Relaxed structures: F-43m CdS(110) on Pnma Sb2Se3(100)

6 cells of CdS(110) on 3 of Sb2Se3(100), with [1-1-4] along [010]; the film is strained by −0.8% and −3.7% in the plane and +2.8% along its normal. The learned potential PET-MAD placed the film on the substrate, for up to three pairs of terminations. DFT then relaxed up to 6 Å on each side of the interface, with the rest of the substrate held and the rest of the film rigid, and the same atoms of each slab alone.

The interface (66 Cd, 66 S, 48 Sb and 72 Se atoms), relaxed in r2SCAN+rVV10:
252
Lattice="-11.9745 0 0 -3.9915 -11.6356 0 0 0 60.48" pbc="T T F"
Se -14.972 -9.415 6.773
Se -10.981 -9.415 6.773
Se -6.989 -9.415 6.773
Sb -12.98 -11.11 7.645
Sb -8.989 -11.11 7.645
Sb -4.997 -11.11 7.645
Se -12.978 -6.355 7.591
Se -8.986 -6.355 7.591
Se -4.995 -6.355 7.591
Sb -10.982 -7.593 8.835
Sb -6.991 -7.593 8.835
Sb -2.999 -7.593 8.835
Se -10.977 -1.552 8.769
Se -6.986 -1.552 8.769
Se -2.994 -1.552 8.769
Sb -12.978 -3.757 9.752
Sb -8.986 -3.757 9.752
Sb -4.995 -3.757 9.752
Se -12.974 -10.143 10.024
Se -8.983 -10.143 10.024
Se -4.991 -10.143 10.024
Se -10.981 -5.22 10.854
Se -6.989 -5.22 10.854
Se -2.998 -5.22 10.854
Sb -10.982 -0.424 11.098
Sb -6.99 -0.424 11.098
Sb -2.999 -0.424 11.098
Se -8.981 -2.251 11.923
Se -4.989 -2.251 11.923
Se -0.998 -2.251 11.923
Se -10.977 -8.068 12.877
Se -6.985 -8.068 12.877
Se -2.994 -8.068 12.877
Sb -12.972 -6.258 13.657
Sb -8.981 -6.258 13.657
Sb -4.989 -6.258 13.657
Se -12.972 -11.002 13.869
Se -8.981 -11.002 13.869
Se -4.989 -11.002 13.869
Se -10.977 -4.331 14.758
Se -6.985 -4.331 14.758
Se -2.994 -4.331 14.758
Sb -14.968 -9.64 15.039
Sb -10.977 -9.64 15.039
Sb -6.985 -9.64 15.039
Sb -8.981 -1.996 15.758
Sb -4.989 -1.996 15.758
Sb -0.998 -1.996 15.758
Se -12.972 -7.304 16.038
Se -8.981 -7.304 16.038
Se -4.989 -7.304 16.038
Se -10.977 -0.633 16.928
Se -6.985 -0.633 16.928
Se -2.994 -0.633 16.928
Sb -10.977 -5.378 17.14
Sb -6.985 -5.378 17.14
Sb -2.994 -5.378 17.14
Se -12.972 -3.567 17.919
Se -8.981 -3.567 17.919
Se -4.989 -3.567 17.919
Se -14.968 -9.385 18.874
Se -10.977 -9.385 18.874
Se -6.985 -9.385 18.874
Sb -12.972 -11.196 19.653
Sb -8.981 -11.196 19.653
Sb -4.989 -11.196 19.653
Se -12.972 -6.451 19.865
Se -8.981 -6.451 19.865
Se -4.989 -6.451 19.865
Se -10.977 -1.487 20.755
Se -6.985 -1.487 20.755
Se -2.994 -1.487 20.755
Sb -10.977 -7.814 21.035
Sb -6.985 -7.814 21.035
Sb -2.994 -7.814 21.035
Sb -12.972 -3.822 21.754
Sb -8.981 -3.822 21.754
Sb -4.989 -3.822 21.754
Se -12.972 -10.149 22.035
Se -8.981 -10.149 22.035
Se -4.989 -10.149 22.035
Se -10.977 -5.184 22.924
Se -6.985 -5.184 22.924
Se -2.994 -5.184 22.924
Sb -10.977 -0.44 23.137
Sb -6.985 -0.44 23.137
Sb -2.994 -0.44 23.137
Se -8.981 -2.251 23.916
Se -4.989 -2.251 23.916
Se -0.998 -2.251 23.916
Se -6.941 -8.08 24.808
Se -2.953 -8.074 24.846
Se -10.986 -8.066 24.85
Sb -4.951 -6.236 25.579
Sb -12.886 -6.174 25.731
Sb -9.004 -6.217 25.688
Se -12.961 -10.96 25.889
Se -8.968 -10.982 25.874
Se -4.911 -11.016 25.886
Se -6.965 -4.383 26.658
Se -2.958 -4.318 26.699
Se -10.942 -4.446 26.916
Sb -10.92 -9.559 27.017
Sb -14.891 -9.475 27.041
Sb -7.045 -9.463 27.022
Sb -0.97 -1.46 27.616
Sb -8.962 -1.63 27.72
Sb -4.942 -1.816 27.781
Se -4.982 -7.347 27.945
Se -8.921 -7.483 27.966
Se -12.95 -7.357 28.053
Sb -2.988 -5.372 29.043
Sb -6.875 -5.326 29.05
Se -10.973 -0.561 29.127
Se -2.969 -0.558 29.057
Se -6.926 -0.544 29.05
Sb -10.928 -5.256 29.455
Se -8.836 -3.501 29.737
Se -5.018 -3.591 29.846
Se -12.991 -3.78 30.171
S -5.964 -10.127 32.037
S -11.413 -8.37 32.031
S -4.512 -6.234 32.065
S -8.912 -0.532 32.157
S -3.398 -2.268 32.308
S -10.176 -4.679 32.457
Cd -2.589 -4.6 32.493
Cd -8.381 -2.925 32.489
Cd -10.994 -10.732 32.645
Cd -4.178 -8.579 32.701
Cd -1.474 -0.812 32.675
Cd -9.569 -7.017 32.885
Cd -7.149 -9.836 34.246
Cd -12.555 -7.877 34.246
Cd -5.785 -5.789 34.197
S -6.704 -3.444 34.316
S -9.301 -11.163 34.415
Cd -4.645 -1.98 34.416
Cd -9.889 -0.125 34.415
S -14.604 -9.325 34.485
S -7.771 -7.388 34.486
S -13.359 -5.494 34.489
S -11.941 -1.58 34.497
Cd -11.335 -4.027 34.56
S -5.995 -10.274 36.494
S -11.304 -8.272 36.468
Cd -9.194 -6.887 36.535
S -4.718 -6.38 36.472
Cd -7.867 -2.987 36.518
S -3.344 -2.522 36.53
S -8.59 -0.562 36.543
Cd -10.559 -10.677 36.561
Cd -3.953 -8.783 36.575
Cd -2.66 -4.951 36.593
S -9.908 -4.467 36.584
Cd -1.296 -1.05 36.579
S -9.284 -11.242 38.658
Cd -7.228 -9.78 38.659
S -14.606 -9.302 38.658
Cd -12.55 -7.841 38.659
S -7.954 -7.363 38.658
Cd -5.898 -5.902 38.659
S -13.276 -5.424 38.658
Cd -11.22 -3.963 38.659
S -6.623 -3.485 38.658
Cd -4.567 -2.023 38.659
S -11.945 -1.545 38.658
Cd -9.889 -0.084 38.659
Cd -10.555 -10.75 40.789
S -5.958 -10.272 40.788
Cd -3.902 -8.811 40.789
S -11.28 -8.333 40.788
Cd -9.224 -6.872 40.789
S -4.628 -6.394 40.788
Cd -2.571 -4.932 40.789
S -9.95 -4.454 40.788
Cd -7.894 -2.993 40.789
S -3.297 -2.515 40.788
Cd -1.241 -1.054 40.789
S -8.619 -0.576 40.788
S -9.284 -11.242 42.918
Cd -7.228 -9.78 42.919
S -14.606 -9.302 42.918
Cd -12.55 -7.841 42.919
S -7.954 -7.363 42.918
Cd -5.898 -5.902 42.919
S -13.276 -5.424 42.918
Cd -11.22 -3.963 42.919
S -6.623 -3.485 42.918
Cd -4.567 -2.023 42.919
S -11.945 -1.545 42.918
Cd -9.889 -0.084 42.919
Cd -10.555 -10.75 45.049
S -5.958 -10.272 45.048
Cd -3.902 -8.811 45.049
S -11.28 -8.333 45.048
Cd -9.224 -6.872 45.049
S -4.628 -6.394 45.048
Cd -2.571 -4.932 45.049
S -9.95 -4.454 45.048
Cd -7.894 -2.993 45.049
S -3.297 -2.515 45.048
Cd -1.241 -1.054 45.049
S -8.619 -0.576 45.048
S -9.284 -11.242 47.178
Cd -7.228 -9.78 47.179
S -14.606 -9.302 47.178
Cd -12.55 -7.841 47.179
S -7.954 -7.363 47.178
Cd -5.898 -5.902 47.179
S -13.276 -5.424 47.178
Cd -11.22 -3.963 47.179
S -6.623 -3.485 47.178
Cd -4.567 -2.023 47.179
S -11.945 -1.545 47.178
Cd -9.889 -0.084 47.179
Cd -10.595 -10.727 49.254
S -5.999 -10.251 49.342
Cd -3.943 -8.788 49.254
S -11.321 -8.311 49.342
Cd -9.265 -6.849 49.254
S -4.668 -6.372 49.342
Cd -2.612 -4.909 49.254
S -9.99 -4.433 49.342
Cd -7.934 -2.97 49.254
S -3.338 -2.494 49.342
Cd -1.282 -1.031 49.254
S -8.66 -0.554 49.342
S -9.29 -11.235 51.36
S -14.612 -9.296 51.36
S -7.96 -7.356 51.36
S -13.282 -5.417 51.36
S -6.63 -3.478 51.36
S -11.951 -1.539 51.36
Cd -7.241 -9.775 51.54
Cd -12.563 -7.835 51.54
Cd -5.91 -5.896 51.54
Cd -11.232 -3.957 51.54
Cd -4.58 -2.018 51.54
Cd -9.902 -0.078 51.54
Cd -10.962 -10.577 53.063
Cd -4.31 -8.638 53.063
Cd -9.632 -6.698 53.063
Cd -2.979 -4.759 53.063
Cd -8.301 -2.82 53.063
Cd -1.649 -0.88 53.063
S -6.088 -10.199 53.718
S -11.41 -8.259 53.718
S -4.757 -6.32 53.718
S -10.079 -4.381 53.718
S -3.427 -2.442 53.718
S -8.749 -0.502 53.718

The strained slab of F-43m CdS(110) alone (66 Cd and 66 S atoms), relaxed in r2SCAN+rVV10:
132
Lattice="-11.9745 0 0 -3.9915 -11.6356 0 0 0 35.84" pbc="T T F"
S -6.077 -10.204 7.12
S -11.4 -8.266 7.121
S -4.747 -6.326 7.12
S -10.07 -4.387 7.121
S -3.415 -2.447 7.121
S -8.74 -0.51 7.12
Cd -10.956 -10.583 7.774
Cd -4.301 -8.642 7.774
Cd -9.625 -6.704 7.774
Cd -2.971 -4.763 7.774
Cd -8.294 -2.826 7.774
Cd -1.64 -0.884 7.774
Cd -7.235 -9.78 9.3
Cd -12.557 -7.841 9.301
Cd -5.905 -5.901 9.3
Cd -11.226 -3.962 9.302
Cd -4.574 -2.023 9.3
Cd -9.896 -0.085 9.301
S -9.286 -11.241 9.477
S -14.607 -9.302 9.479
S -7.955 -7.362 9.478
S -13.276 -5.423 9.479
S -6.625 -3.482 9.478
S -11.947 -1.544 9.48
S -5.993 -10.256 11.5
S -11.313 -8.317 11.5
S -4.663 -6.378 11.5
S -9.983 -4.438 11.501
S -3.331 -2.499 11.501
S -8.653 -0.56 11.501
Cd -10.59 -10.733 11.584
Cd -3.939 -8.793 11.585
Cd -9.259 -6.853 11.585
Cd -2.608 -4.915 11.585
Cd -7.929 -2.975 11.585
Cd -1.278 -1.036 11.585
S -9.279 -11.247 13.66
Cd -7.223 -9.786 13.661
S -14.601 -9.308 13.66
Cd -12.545 -7.847 13.661
S -7.948 -7.369 13.66
Cd -5.892 -5.907 13.661
S -13.27 -5.429 13.66
Cd -11.214 -3.968 13.661
S -6.618 -3.49 13.66
Cd -4.562 -2.029 13.661
S -11.94 -1.551 13.66
Cd -9.884 -0.09 13.661
Cd -10.549 -10.756 15.791
S -5.952 -10.277 15.79
Cd -3.896 -8.816 15.791
S -11.274 -8.338 15.79
Cd -9.218 -6.877 15.791
S -4.622 -6.399 15.79
Cd -2.566 -4.938 15.791
S -9.944 -4.46 15.79
Cd -7.888 -2.998 15.791
S -3.292 -2.521 15.79
Cd -1.235 -1.059 15.791
S -8.614 -0.581 15.79
S -9.279 -11.247 17.92
Cd -7.223 -9.786 17.921
S -14.601 -9.308 17.92
Cd -12.545 -7.847 17.921
S -7.948 -7.369 17.92
Cd -5.892 -5.907 17.921
S -13.27 -5.429 17.92
Cd -11.214 -3.968 17.921
S -6.618 -3.49 17.92
Cd -4.562 -2.029 17.921
S -11.94 -1.551 17.92
Cd -9.884 -0.09 17.921
Cd -10.549 -10.756 20.051
S -5.952 -10.277 20.05
Cd -3.896 -8.816 20.051
S -11.274 -8.338 20.05
Cd -9.218 -6.877 20.051
S -4.622 -6.399 20.05
Cd -2.566 -4.938 20.051
S -9.944 -4.46 20.05
Cd -7.888 -2.998 20.051
S -3.292 -2.521 20.05
Cd -1.235 -1.059 20.051
S -8.614 -0.581 20.05
S -9.279 -11.247 22.18
Cd -7.223 -9.786 22.181
S -14.601 -9.308 22.18
Cd -12.545 -7.847 22.181
S -7.948 -7.369 22.18
Cd -5.892 -5.907 22.181
S -13.27 -5.429 22.18
Cd -11.214 -3.968 22.181
S -6.618 -3.49 22.18
Cd -4.562 -2.029 22.181
S -11.94 -1.551 22.18
Cd -9.884 -0.09 22.181
Cd -10.59 -10.733 24.256
S -5.993 -10.256 24.344
Cd -3.937 -8.793 24.256
S -11.315 -8.317 24.344
Cd -9.259 -6.854 24.256
S -4.662 -6.378 24.344
Cd -2.607 -4.915 24.256
S -9.985 -4.438 24.344
Cd -7.929 -2.976 24.256
S -3.332 -2.499 24.344
Cd -1.276 -1.036 24.256
S -8.654 -0.56 24.344
S -9.285 -11.24 26.363
S -14.607 -9.301 26.363
S -7.954 -7.362 26.363
S -13.276 -5.423 26.363
S -6.624 -3.483 26.363
S -11.946 -1.544 26.363
Cd -7.235 -9.78 26.542
Cd -12.557 -7.841 26.542
Cd -5.905 -5.902 26.542
Cd -11.227 -3.962 26.542
Cd -4.574 -2.023 26.542
Cd -9.896 -0.084 26.542
Cd -10.957 -10.582 28.066
Cd -4.304 -8.643 28.066
Cd -9.626 -6.704 28.066
Cd -2.974 -4.764 28.066
Cd -8.296 -2.825 28.066
Cd -1.643 -0.886 28.066
S -6.082 -10.204 28.72
S -11.404 -8.265 28.72
S -4.752 -6.326 28.72
S -10.074 -4.386 28.72
S -3.421 -2.447 28.72
S -8.743 -0.508 28.72
